Crystal record: Ba3Ca2As4 (C2/m)

Ba3Ca2As4 was derived from Ba3Mg2As4 (C2/m; itself a constructed crystal) by replacing Mg by Ca.

Method
We optimised the atoms and lattice with plane-wave r2SCAN in our DFT code, keeping the symmetry. We then ran the hybrid HSE06 (VASP) on the result. For comparison we relaxed it with PBEsol (our DFT code) and the machine-learned potential PET-MAD-S 1.6.

Computing times, on virtual CPUs of a shared AMD EPYC server
Method | k-points | One run
r2SCAN (our DFT code) | 6×4×6 | 1.7 min on 1 CPU
r2SCAN (GPAW) | 6×4×6 | not given
PBEsol (our DFT code) | 6×4×6 | 60 s on 1 CPU
r2SCAN+SOC (our DFT code) | 6×4×6 | 2.7 min on 4 CPUs
HLE17 (VASP) | 6×4×6 | not given
SOGGA11-X (VASP) | 3×2×3 | not given
HSE06 (VASP) | 3×2×3 | not given
PET-MAD-S 1.6 | n/a | under 1 s on 1 CPU
One run is the wall time to compute the 9-atom cell from scratch, at fixed geometry with those k-points, plus any analysis of its bands, orbitals and charges, which differs between methods.

Structure
The crystal is monoclinic (C2/m). Its primitive cell in POSCAR format:
Ba3Ca2As4
1.0
0 4.9344 0
-2.6079 0 6.7993
8.7155 -2.4672 0.2846
Ca As Ba
2 4 3
Direct
0.3294 0.0051 0.6587
0.6706 0.9949 0.3413
0.2099 0.1996 0.4197
0.7901 0.8004 0.5803
0.4927 0.3233 0.9854
0.5073 0.6767 0.0146
0 0 0
0.1379 0.5574 0.2758
0.8621 0.4426 0.7242

Properties
Band gap (eV): r2SCAN gives 0.04, HSE06 gives 0.38, PBEsol gives 0.00
Formation energy (eV/atom): r2SCAN gives −1.318, PBEsol gives −1.095, PET-MAD-S 1.6 gives −1.334
Volume per atom (Å³): r2SCAN gives 32.90, PBEsol gives 31.35, PET-MAD-S 1.6 gives 32.94
Bulk modulus (GPa): PBEsol gives 33, PET-MAD-S 1.6 gives 34
Shear modulus (GPa): PBEsol gives 19, PET-MAD-S 1.6 gives 20
Debye temperature from elasticity (K): PBEsol gives 213, PET-MAD-S 1.6 gives 220

SOGGA11-X typically makes a semiconductor's gap 1.6 eV too wide. The hybrid SOGGA11-X in the program VASP disagrees on the band gap, giving 1.94 eV.

Stability
At 0 K, r2SCAN finds no imaginary vibration at the zone centre.